Relaxed structures: amorphous SiO2/HfO2 with an oxide layer of 50% Ge and 50% Tb

Each slab has the added oxide between SiO2 below and HfO2 above. Learned potentials melted, quenched and relaxed it. DFT then relaxed only its middle, for up to 12 steps.

A slab (Ge4Hf24O110Si24Tb4), relaxed in r2SCAN:
166
Lattice="10.5 0 0 0 10.5 0 0 0 29" pbc="T T F"
O 9.98 6.447 5.226
O 8.835 9.25 5.247
O 1.002 4.284 5.573
O 8.344 1.584 5.654
Si 9.176 7.733 5.865
O 4.013 0.08 6.028
O 3.7 4.014 5.99
O 8.813 4.104 5.968
O 5.351 8.254 6.021
O 2.123 1.965 6.093
Si 10.143 5.045 6.067
O 7.734 7.048 6.057
Si 8.335 0.041 6.176
O 6.27 3.27 6.238
Si 2.203 3.553 6.398
Si 7.845 2.907 6.489
O 1.362 9.98 6.452
O 6.756 10.362 6.515
O 5.545 5.747 6.608
Si 5.262 9.753 6.644
Si 2.582 0.539 6.681
Si 6.294 7.138 6.738
Si 5.084 4.227 6.806
O 10.095 8.07 7.162
O 9.394 0.018 7.431
Si 0.196 9.522 7.517
O 10.331 5.324 7.669
O 1.98 3.914 7.986
O 7.871 2.614 8.104
O 4.989 9.603 8.231
O 2.798 0.661 8.28
O 6.611 7.559 8.285
O 4.756 4.007 8.376
Si 0.583 4.335 8.716
O 10.26 2.956 8.889
O 0.914 9.46 8.966
O 3.24 6.368 9.086
Si 6.001 8.746 9.201
Si 8.797 2.544 9.455
Si 2.246 10.222 9.486
O 3.06 8.908 9.812
O 7.072 9.728 9.864
Si 4.822 3.928 9.974
O 0.948 5.143 10.069
O 8.851 1.075 10.166
Si 2.524 5.432 10.25
Si 3.679 7.524 10.172
O 5.21 7.966 10.378
O 3.25 4.028 10.483
O 5.522 2.665 10.613
O 8.478 3.702 10.575
O 5.446 5.333 10.599
O 2.232 0.502 10.897
Si 8.101 10.341 10.944
O 8.668 6.347 11.216
O 2.909 6.628 11.381
O 8.945 9.055 11.526
Si 8.437 4.81 11.755
O 0.499 7.424 11.96
Si 9.376 7.569 12.087
O 7.343 0.566 12.203
Si 5.632 5.56 12.212
Si 2.828 0.075 12.367
O 6.979 4.649 12.515
O 2.984 8.928 12.558
O 4.37 0.441 12.664
Tb 5.471 2.29 12.716
O 5.673 6.996 12.837
O 4.488 4.559 12.904
O 9.45 4.582 13.01
Ge 1.857 7.631 13.072
O 1.861 0.749 13.435
O 8.948 7.256 13.645
Si 7.696 0.511 13.864
Tb 5.09 8.8 13.891
O 9.269 0.314 14.039
O 2.835 6.479 14.066
O 7.096 1.99 14.298
Ge 9.245 5.677 14.403
Ge 3.729 4.893 14.513
O 1.163 8.434 14.457
O 6.833 9.833 14.465
O 4.189 2.908 14.687
Hf 0.489 0.802 14.83
O 10.393 2.667 15.108
O 0.272 5.591 15.248
O 5.194 5.225 15.469
O 8.096 5.287 15.66
O 2.582 4.731 15.841
O 4.778 7.933 15.8
Tb 6.658 3.527 15.91
Si 3.736 2.062 16.029
O 4.527 0.639 16.087
O 2.111 1.96 16.23
Tb 1.493 7.216 16.157
Hf 0.857 3.818 16.327
O 0.736 10.181 16.43
Hf 5.136 6.532 17.003
O 4.483 2.837 17.3
O 9.907 4.481 17.612
O 10.127 7.22 17.629
O 7.093 2.026 17.701
O 3.256 6.884 17.712
O 6.887 7.352 17.689
O 9.982 1.861 17.828
O 6.663 4.8 17.752
Hf 5.216 0.665 18.026
Hf 8.469 5.863 17.969
Hf 1.253 0.576 18.105
O 1.645 3.766 18.388
Ge 8.503 0.88 18.465
O 3.205 1.013 18.492
O 7.132 10.209 18.572
O 1.703 9.239 18.798
O 4.784 9.326 18.775
O 9.763 10.124 18.875
Hf 3.322 2.97 19.256
Hf 10.218 3.303 19.318
Hf 10.392 8.234 19.308
Hf 6.584 3.481 19.384
Hf 3.23 7.994 19.354
Hf 6.6 8.373 19.362
O 4.787 4.287 19.557
O 8.445 4.537 19.588
O 8.482 7.322 19.735
O 5.232 1.792 19.78
O 1.269 1.86 19.89
O 8.488 1.949 19.881
O 1.464 7.026 19.917
O 5.066 7.107 19.86
O 3.229 3.052 21.489
O 6.733 3.057 21.491
O 10.23 3.054 21.485
O 3.244 8.306 21.496
O 6.74 8.308 21.501
O 10.235 8.303 21.498
O 3.235 0.53 21.686
O 6.736 0.533 21.692
O 10.235 0.529 21.68
O 3.235 5.783 21.683
O 6.735 5.784 21.691
O 10.235 5.782 21.684
Hf 1.484 1.648 21.97
Hf 4.984 1.648 21.977
Hf 8.486 1.649 21.973
Hf 1.486 6.899 21.978
Hf 4.987 6.9 21.983
Hf 8.487 6.902 21.983
Hf 3.231 4.313 23.07
Hf 6.734 4.313 23.075
Hf 10.233 4.312 23.068
Hf 3.236 9.564 23.078
Hf 6.737 9.566 23.082
Hf 10.237 9.566 23.076
O 1.482 3.023 23.439
O 4.982 3.023 23.444
O 8.484 3.024 23.442
O 1.489 8.274 23.447
O 1.483 0.216 23.501
O 4.983 0.216 23.506
O 8.49 0.217 23.503
O 1.484 5.462 23.499
O 4.981 5.462 23.506
O 8.486 5.463 23.503
O 4.987 8.276 23.452
O 8.487 8.275 23.455

A slab (Ge4Hf24O110Si24Tb4), relaxed in r2SCAN:
166
Lattice="10.5 0 0 0 10.5 0 0 0 29" pbc="T T F"
O 6.786 10.088 5.121
O 1.712 0.873 5.25
O 9.535 0.22 5.326
O 4.285 0.281 5.314
O 4.627 8.132 5.38
O 4.343 5.45 5.628
O 7.779 2.079 5.68
O 3.583 2.873 5.673
O 2.183 6.984 5.696
Si 5.308 9.598 5.732
Si 8.001 0.454 5.859
Si 3.167 1.306 5.882
O 9.868 6.897 6.005
Si 0.483 0.132 6.061
Si 3.774 6.914 6.092
O 8.024 4.979 6.272
O 0.832 9.074 6.334
Si 4.42 4.039 6.456
Si 0.841 7.464 6.484
Si 7.532 3.424 6.604
O 5.934 3.531 6.662
Si 8.569 6.41 6.895
O 7.524 7.674 7.137
O 5.565 9.463 7.329
O 7.997 10.326 7.388
O 0.487 0.898 7.508
O 3.092 1.121 7.487
O 3.866 6.94 7.737
Si 7.041 9.083 7.89
O 8.294 2.97 7.956
O 3.903 4.361 7.97
O 1.005 6.893 8.008
O 9.058 6.115 8.405
Si 1.804 0.98 8.453
Si 3.947 5.738 8.843
Si 10.34 6.753 9.135
O 2.046 10.021 9.159
Si 8.73 3.068 9.479
O 10.331 3.32 9.51
O 6.831 9.037 9.485
O 1.902 1.975 9.692
O 9.925 8.206 9.725
O 5.239 5.688 9.838
O 2.735 6.002 9.868
O 8.338 1.689 10.249
O 4.149 8.699 10.168
O 8.072 4.305 10.286
O 0.309 5.856 10.373
Si 2.74 9.466 10.489
Si 0.912 2.847 10.608
Si 5.723 8.842 10.649
Si 1.759 5.564 11.05
Si 10.449 8.896 11.092
O 10.139 10.453 11.082
O 1.575 8.557 11.21
O 1.907 3.956 11.261
Si 5.426 6.056 11.444
O 6.142 7.519 11.448
O 3.137 0.088 11.616
O 5.718 10.1 11.694
Ge 9.14 1.304 11.77
O 0.135 2.268 11.906
Ge 8.02 4.357 12.021
O 6.465 5.082 12.249
O 4.031 6.083 12.23
O 9.687 8.269 12.394
O 1.452 6.108 12.592
Si 4.39 10.329 12.633
O 8.04 2.739 12.716
O 9.353 5.206 12.753
O 8.34 0.343 13.076
Si 0.275 5.314 13.524
O 4.605 1.13 13.569
Ge 8.93 9.247 13.618
O 4.123 9.131 13.675
Tb 3.112 7.138 13.97
O 0.924 3.984 14.075
O 7.45 8.503 14.129
Tb 6.587 1.78 14.225
Tb 2.855 3.02 14.197
O 5.299 3.511 14.359
O 5.613 6.596 14.591
O 0.093 6.485 14.662
O 10.05 9.642 14.867
O 3.353 5.157 15.066
Ge 5.09 5 15.219
Si 6.902 7.423 15.213
O 8.094 6.348 15.539
O 2.55 1.452 15.553
O 2.367 8.625 15.616
Tb 3.886 10.365 15.795
Si 9.661 6.311 16.01
O 6.103 1.007 16.232
Hf 0.619 9.068 16.39
O 6.316 8.245 16.465
O 5.795 4.852 16.762
O 10.185 5.035 16.792
O 9.954 7.604 16.933
O 0.2 10.319 17.86
O 2.901 10.322 17.902
O 2.31 6.225 17.992
Hf 6.804 1.22 18.126
O 0.104 2.788 18.142
O 7.913 3.006 18.06
O 2.604 3.083 18.118
Hf 1.13 4.623 18.147
O 8.014 9.99 18.098
O 7.511 6.489 18.408
Hf 6.638 8.434 18.435
Hf 1.43 1.313 18.484
Hf 6.583 4.564 18.525
O 5.507 2.634 18.864
O 5.596 10.287 18.949
O 4.776 7.941 19.03
O 4.88 5.029 19.517
O 10.261 4.94 19.578
Hf 3.409 6.527 19.574
Hf 3.771 9.795 19.611
Hf 9.368 9.985 19.649
Hf 9.23 2.936 19.657
Hf 3.815 3.216 19.701
Hf 9.077 6.601 19.74
O 10.216 8.182 19.669
O 0.044 1.174 20.018
O 2.831 1.255 20.085
O 7.926 1.277 20.06
O 7.82 4.614 20.193
O 2.409 4.72 20.167
O 2.542 8.285 20.195
O 7.731 8.336 20.187
O 3.735 3.006 21.804
O 8.986 3.002 21.8
O 3.736 6.505 21.802
O 8.985 6.501 21.8
O 3.735 10.003 21.803
O 8.984 10.001 21.801
O 1.207 3.002 21.999
O 6.458 3.002 21.997
O 1.207 6.504 21.997
O 6.456 6.502 21.996
O 1.207 10.004 21.998
O 6.456 10.002 21.996
Hf 2.319 1.254 22.287
Hf 7.569 1.252 22.283
Hf 2.32 4.755 22.287
Hf 7.571 4.752 22.283
Hf 2.321 8.254 22.285
Hf 7.569 8.253 22.283
Hf 4.984 3.002 23.388
Hf 10.232 3.002 23.386
Hf 4.983 6.501 23.387
Hf 10.232 6.501 23.386
Hf 4.984 10.001 23.387
Hf 10.234 10.001 23.387
O 0.878 1.252 23.81
O 3.686 1.255 23.761
O 6.128 1.252 23.809
O 8.935 1.255 23.758
O 0.877 4.752 23.808
O 3.686 4.759 23.762
O 6.128 4.751 23.808
O 8.936 4.754 23.759
O 0.878 8.252 23.81
O 3.686 8.255 23.762
O 6.129 8.251 23.806
O 8.936 8.253 23.758

A slab (Ge4Hf24O110Si24Tb4), relaxed in r2SCAN:
166
Lattice="10.5 0 0 0 10.5 0 0 0 29" pbc="T T F"
O 10.209 9.089 5.32
O 7.659 10.104 5.311
O 9.969 1.146 5.408
O 5.818 1.536 5.425
O 5.078 9.391 5.385
O 4.571 6.675 5.502
O 2.568 8.235 5.521
O 1.618 2.688 5.671
Si 9.177 10.267 5.841
Si 6.171 0 5.887
O 4.926 4.071 5.872
O 2.42 5.132 5.912
Si 4.148 8.184 5.975
Si 1.2 8.951 6.035
O 1.77 10.483 6.047
O 7.561 3.459 6.06
Si 0.911 1.338 6.177
Si 6.017 2.934 6.265
Si 4.015 5.354 6.29
Si 1.333 4.062 6.505
O 10.188 4.301 6.512
Si 8.727 3.839 7.149
O 0.701 8.116 7.339
O 6.209 0.022 7.517
O 9.097 10.41 7.481
O 4.386 8.223 7.598
O 0.667 1.459 7.777
O 5.759 2.565 7.835
O 4.184 5.686 7.899
O 1.819 3.884 8.027
O 8.077 5.046 8.011
O 8.884 2.545 8.123
Si 9.695 1.157 8.367
Si 5.887 1.155 8.626
Si 4.749 7.035 8.658
O 6.361 6.863 8.868
Si 0.97 7.788 8.874
O 1.418 6.242 9.016
Si 7.296 5.591 9.344
Si 1.595 4.672 9.384
O 1.955 9.058 9.353
O 7.144 1.486 9.597
O 4.697 0.851 9.698
O 6.519 4.242 9.795
O 9.792 0.767 9.893
O 0.247 4.056 10.062
O 4.097 7.271 10.112
O 2.872 4.312 10.286
O 0.066 8.05 10.261
Si 6.96 2.85 10.478
O 8.193 6.039 10.658
Si 1.281 9.04 10.867
O 8.432 3.079 11.09
Si 4.851 1.081 11.348
Si 9.932 3.571 11.351
Si 9.925 0.738 11.475
O 5.809 2.437 11.533
Si 3.651 7.496 11.668
Si 3.395 4.64 11.764
O 4.999 4.796 11.845
O 2.472 8.583 11.82
O 0.65 10.234 11.783
O 5.914 10.469 11.899
O 0.085 2.188 11.994
O 3.493 1.144 12.146
O 8.571 0.301 12.163
O 2.852 6.137 12.15
Si 8.572 5.857 12.254
O 9.842 4.784 12.391
O 4.813 7.823 12.687
O 2.815 3.764 12.946
Si 7.163 10.481 12.9
O 9.08 7.161 13.036
O 7.385 5.131 13.09
Ge 5.756 4.655 13.408
Tb 1.921 1.789 13.614
O 7.141 9.131 13.748
O 7.132 1.041 14.187
O 1.196 7.059 14.196
O 5.652 3.219 14.396
O 4.802 5.667 14.437
Ge 10.03 7.001 14.549
Tb 2.514 5.472 14.608
Hf 5.067 7.718 14.68
O 10.319 1.505 14.826
O 1.519 3.584 15.046
O 2.041 0.307 15.328
O 9.66 5.447 15.316
Ge 6.736 2.317 15.409
O 4.829 9.618 15.353
Hf 10.14 3.436 15.552
O 9.69 8.371 15.637
O 6.733 7.688 15.713
Hf 6.837 9.825 15.654
O 3.547 7.194 15.949
Hf 0.164 10.291 15.972
O 8.056 3.139 16.188
O 8.568 0.152 16.361
O 5.888 1.251 16.5
Tb 3.678 0.448 16.778
O 0.007 3.402 17.449
Tb 8.192 7.334 17.42
O 1.519 8.865 17.37
O 2.592 2.291 17.66
O 7.108 5.433 17.695
O 6.842 9.256 17.676
O 2.207 5.445 17.75
Hf 3.028 7.544 17.805
O 0.111 0.464 17.87
Ge 2.994 3.864 18.232
O 9.612 5.899 18.26
O 4.01 9.397 18.286
Hf 8.353 0.141 18.37
Hf 8.516 3.999 18.359
O 4.627 4.199 18.494
O 9.333 8.939 18.842
O 8.888 1.967 18.892
O 4.552 7.077 19.026
Hf 0.471 2.173 19.167
Hf 0.741 9.279 19.203
Hf 0.657 5.484 19.318
Hf 5.902 5.524 19.278
Hf 5.711 8.94 19.35
O 1.629 7.393 19.617
O 1.94 3.784 19.705
O 7.005 7.36 19.687
O 6.921 0.09 19.785
O 1.598 0.469 19.828
O 9.962 3.939 19.829
O 7.171 4.011 19.816
O 0.56 2.105 21.428
O 5.81 2.107 21.433
O 0.565 5.608 21.431
O 5.813 5.606 21.432
O 0.562 9.11 21.431
O 5.813 9.109 21.433
O 3.088 2.107 21.63
O 8.339 2.106 21.628
O 3.092 5.605 21.629
O 8.341 5.607 21.626
O 3.091 9.107 21.629
O 8.34 9.107 21.635
Hf 1.977 0.356 21.914
Hf 7.228 0.356 21.918
Hf 1.978 3.857 21.915
Hf 7.227 3.856 21.915
Hf 1.979 7.356 21.915
Hf 7.229 7.356 21.917
Hf 4.563 2.106 23.02
Hf 9.814 2.105 23.016
Hf 4.565 5.605 23.018
Hf 9.814 5.605 23.016
Hf 4.565 9.107 23.018
Hf 9.817 9.105 23.019
O 0.613 0.357 23.388
O 3.42 0.357 23.441
O 5.861 0.358 23.39
O 8.671 0.358 23.444
O 0.61 3.856 23.386
O 3.418 3.857 23.444
O 5.86 3.855 23.389
O 8.669 3.857 23.439
O 0.612 7.358 23.387
O 3.421 7.357 23.441
O 5.862 7.355 23.389
O 8.671 7.354 23.443

A slab (Ge4Hf24O110Si24Tb4), relaxed in r2SCAN:
166
Lattice="10.5 0 0 0 10.5 0 0 0 30" pbc="T T F"
O 7.376 3.233 5.365
O 6.539 0.26 5.774
Si 7.037 1.801 6.151
O 9.09 5.178 6.266
O 6.461 5.6 6.32
Si 7.638 4.477 6.406
O 8.537 1.467 6.678
O 10.352 9.984 6.735
O 4.227 7.091 6.779
O 6.605 8.215 6.838
O 5.668 2.308 6.89
O 0.634 2.072 6.959
O 10.481 7.232 6.994
Si 6.073 9.755 6.99
Si 5.798 6.813 7.149
O 4.453 9.65 7.127
Si 9.944 0.983 7.265
O 2.06 8.692 7.261
O 3.15 3.108 7.356
O 0.946 4.693 7.367
Si 10.15 5.696 7.391
Si 0.469 8.68 7.511
Si 3.575 8.362 7.597
Si 1.544 3.213 7.697
O 7.687 3.846 7.904
Si 4.573 2.698 8.016
O 6.627 10.364 8.406
O 5.784 6.479 8.756
O 9.738 0.863 8.866
O 5.279 3.87 8.931
O 9.519 5.755 8.884
O 4.537 1.378 8.972
O 0.088 8.867 9.093
O 3.736 7.984 9.186
O 1.504 2.949 9.284
Si 6.876 3.673 9.289
Si 5.978 0.838 9.538
O 1.79 0.467 9.677
Si 0.232 10.38 9.724
O 6.947 2.116 9.819
Si 4.757 6.954 9.912
Si 2.231 1.945 10.34
O 7.519 4.728 10.314
Si 8.736 5.849 10.335
O 3.888 5.701 10.452
O 3.504 2.923 10.716
O 8.317 7.281 10.885
O 5.578 10.472 10.852
O 5.631 7.801 10.976
Si 3.284 4.45 11.294
O 10.235 10.452 11.275
O 1.687 4.649 11.488
O 9.653 5.406 11.645
Si 5.675 9.181 11.837
O 1.696 1.675 11.864
O 9.86 2.581 11.853
Si 0.176 1.221 12.214
Ge 0.172 4.125 12.206
O 4.069 4.539 12.678
O 7.127 9.566 12.656
Tb 8.648 7.691 13.007
O 4.671 8.885 13.031
O 0.084 0.656 13.707
O 0.381 4.053 13.904
O 7.234 1.506 14.073
Si 7.224 10.367 14.133
Si 4.225 4.542 14.26
O 7.025 7.15 14.332
O 5.109 3.205 14.581
O 9.529 6.371 14.566
O 7.524 4.116 14.715
O 8.541 9.632 14.749
O 4.631 5.991 14.768
Hf 5.104 7.941 14.813
Si 6.647 2.798 14.899
O 2.792 4.192 14.989
O 5.97 9.999 15.061
Si 0.633 0.527 15.211
O 2.051 1.292 15.284
O 3.374 8.798 15.444
Hf 0.449 5.222 15.482
Hf 7.888 5.832 15.7
O 0.769 9.436 15.686
O 1.501 6.883 15.785
Ge 2.42 2.833 16.011
Si 2.014 8.363 16.137
O 9.996 1 16.272
O 6.549 2.309 16.512
O 9.364 4.713 16.622
O 1.034 3.568 16.742
O 5.76 8.058 16.776
Hf 9.128 9.549 16.796
O 6.451 5.15 17.128
O 8.755 7.594 17.13
Tb 5.572 10.226 17.227
O 3.522 2.565 17.289
O 2.219 8.478 17.735
Tb 9.791 2.703 17.76
Ge 6.385 3.539 17.808
O 7.746 0.001 17.906
O 10.092 9.432 18.54
O 4.099 0.637 18.717
O 1.233 1.233 18.678
Tb 6.364 7.057 18.66
Ge 2.857 1.904 18.84
O 7.793 3.161 18.798
O 0.913 5.901 18.814
O 8.282 5.844 18.925
O 4.287 6.137 18.904
O 5.211 3.353 19.073
Hf 9.739 7.312 19.088
Hf 2.545 7.231 19.244
O 5.922 9.21 19.248
O 2.688 3.362 19.887
O 10.009 3.414 19.905
O 8.178 8.177 20.032
Hf 7.849 10.089 20.029
O 0.863 8.143 20.168
Hf 0.872 10.157 20.153
Hf 8.236 4.541 20.322
Hf 4.43 4.715 20.279
Hf 0.996 4.609 20.371
O 3.503 8.473 20.352
Hf 4.511 10.105 20.424
O 9.639 0.441 20.75
O 6.292 5.487 20.714
O 2.663 0.602 20.829
O 6.313 0.612 20.884
O 2.691 5.78 20.88
O 9.814 5.834 20.886
O 0.999 4.624 22.493
O 4.493 4.625 22.492
O 7.996 4.63 22.487
O 0.993 9.876 22.49
O 4.502 9.877 22.488
O 7.992 9.877 22.491
O 0.995 1.9 22.69
O 4.498 1.9 22.684
O 7.996 1.905 22.675
O 0.998 7.15 22.686
O 4.496 7.152 22.682
O 7.995 7.153 22.683
Hf 2.745 0.788 22.973
Hf 6.248 0.785 22.973
Hf 9.743 0.788 22.974
Hf 2.747 6.035 22.978
Hf 6.245 6.037 22.973
Hf 9.745 6.039 22.973
Hf 0.996 3.373 24.078
Hf 4.498 3.37 24.075
Hf 7.996 3.372 24.069
Hf 0.996 8.622 24.073
Hf 4.497 8.621 24.073
Hf 7.995 8.622 24.074
O 6.244 4.662 24.443
O 9.744 4.665 24.445
O 2.746 9.915 24.442
O 6.245 9.914 24.449
O 9.741 9.915 24.446
O 2.748 2.222 24.501
O 6.25 2.221 24.498
O 9.741 2.224 24.5
O 2.745 4.663 24.452
O 2.748 7.474 24.501
O 6.244 7.471 24.5
O 9.746 7.473 24.499

A slab (Ge4Hf24O110Si24Tb4), relaxed in r2SCAN:
166
Lattice="10.5 0 0 0 10.5 0 0 0 29" pbc="T T F"
O 6.931 1.698 5.113
O 6.355 4.455 5.343
O 7.755 9.486 5.337
O 8.863 3.273 5.462
O 6.727 7.056 5.612
O 9.401 7.14 5.7
Si 7.271 3.165 5.757
Si 6.895 0.259 5.915
O 5.298 10.439 5.917
O 0.881 2.665 5.95
O 4.234 6.1 6.027
Si 8.002 7.991 5.999
Si 5.842 5.8 6.158
O 1.516 6.285 6.166
O 3.029 1.208 6.535
Si 10.006 3.238 6.599
O 3.01 3.944 6.557
Si 10.464 6.344 6.706
Si 2.876 5.554 6.751
Si 2.219 2.569 6.869
O 10.113 4.796 7.045
Si 4.367 0.51 7.12
O 7.133 3.147 7.37
O 7.339 0.576 7.473
O 8.03 8.326 7.584
O 6.109 5.636 7.745
O 9.803 2.257 7.918
O 5.075 1.674 8.023
O 10.271 7.116 8.13
O 4.183 9.731 8.083
Si 6.678 1.872 8.24
O 1.797 2.549 8.449
O 2.779 5.827 8.351
Si 8.895 7.682 8.789
O 1.474 9.644 8.83
Si 0.345 2.235 9.156
Si 6.422 5.935 9.278
Si 3.045 9.496 9.255
O 7.873 6.651 9.522
O 7.308 1.917 9.724
Si 3.485 6.513 9.664
O 5.099 6.728 9.743
O 9.412 8.939 9.656
O 0.056 0.867 9.949
O 3.019 8.025 9.877
Si 0.267 9.779 9.937
O 6.417 4.594 10.191
O 0.091 3.36 10.276
O 3.344 0.1 10.408
O 2.949 5.628 10.893
O 5.604 1.067 11.34
Si 7.126 1.594 11.319
O 0.666 9.292 11.433
Si 4.25 0.312 11.72
Si 0.286 3.411 11.881
Ge 6.436 4.472 11.919
O 8.245 0.691 12.015
O 7.156 2.949 12.229
O 1.888 3.47 12.208
O 10.074 4.793 12.312
O 9.471 7.297 12.269
Ge 3.05 4.775 12.39
O 4.697 9.406 12.367
O 10.055 2.222 12.658
O 4.858 4.605 12.737
O 7.494 5.634 12.69
Si 10.461 8.521 12.678
O 3.387 1.192 12.792
Si 9.09 5.877 12.926
Si 9.365 0.867 13.311
O 9.434 9.608 13.412
O 1.055 8.017 13.721
O 2.706 5.459 13.908
Si 5.073 9.008 13.898
O 4.971 7.451 14.028
O 0.501 0.706 14.265
O 6.514 9.546 14.39
Ge 3.836 1.188 14.481
O 9.388 5.851 14.548
O 8.438 1.034 14.7
O 5.181 2.17 14.77
O 3.928 9.916 14.808
Tb 4.85 5.704 15.082
Tb 1.609 9.271 15.323
Hf 8.268 9.414 15.307
Si 0.805 1.647 15.539
O 6.87 4.586 15.498
O 2.506 1.607 15.616
O 0.3 3.163 15.672
Tb 1.432 5.546 15.696
Ge 8.155 5.756 15.844
O 7.416 7.374 15.879
O 2.875 7.468 15.913
Tb 6.95 2.309 16.006
O 10.068 8.626 16.112
O 3.507 4.485 16.247
O 0.291 0.856 16.859
O 7.628 10.023 17.078
O 9.116 5.107 17.173
O 5.026 1.908 17.595
Hf 3.32 3.048 17.563
O 1.366 4.416 17.571
O 5.116 6.74 17.589
O 8.439 2.156 17.666
O 1.351 6.851 17.719
Hf 10.274 3.044 17.834
Hf 3.305 7.881 17.801
Hf 6.622 8.301 18.047
O 1.873 9.369 17.973
Hf 10.352 8.227 18.079
O 4.726 9.328 18.069
O 8.485 7.446 18.184
O 1.661 2.223 18.257
O 6.826 4.572 18.894
Hf 1.321 0.501 19.134
Hf 8.372 0.633 19.081
O 3.532 4.296 19.122
Hf 5.15 0.554 19.165
Hf 8.494 5.642 19.196
O 10.032 9.8 19.191
Hf 1.446 5.501 19.254
Hf 5.163 5.511 19.263
O 10.128 4.395 19.425
O 6.852 9.725 19.39
O 10.151 1.731 19.631
O 3.208 6.877 19.613
O 3.274 1.09 19.667
O 6.738 1.702 19.74
O 10.37 6.897 19.729
O 6.614 7.003 19.723
O 1.487 0.486 21.339
O 4.99 0.486 21.339
O 8.485 0.48 21.336
O 1.481 5.735 21.337
O 4.988 5.737 21.334
O 8.491 5.73 21.335
O 1.488 3.011 21.528
O 4.987 3.012 21.525
O 8.487 3.006 21.531
O 1.487 8.261 21.529
O 4.987 8.263 21.526
O 8.489 8.257 21.528
Hf 3.237 1.895 21.82
Hf 6.736 1.893 21.821
Hf 10.237 1.892 21.82
Hf 3.236 7.147 21.818
Hf 6.736 7.144 21.816
Hf 10.237 7.141 21.821
Hf 1.487 4.479 22.919
Hf 4.987 4.48 22.916
Hf 8.487 4.478 22.919
Hf 1.488 9.728 22.921
Hf 4.988 9.729 22.919
Hf 8.487 9.726 22.919
O 3.237 0.52 23.291
O 6.738 0.52 23.295
O 10.235 0.518 23.291
O 3.238 3.33 23.346
O 6.734 3.33 23.346
O 10.238 3.327 23.346
O 3.235 5.771 23.287
O 6.737 5.771 23.287
O 10.234 5.768 23.296
O 3.238 8.579 23.347
O 6.736 8.578 23.343
O 10.238 8.577 23.347
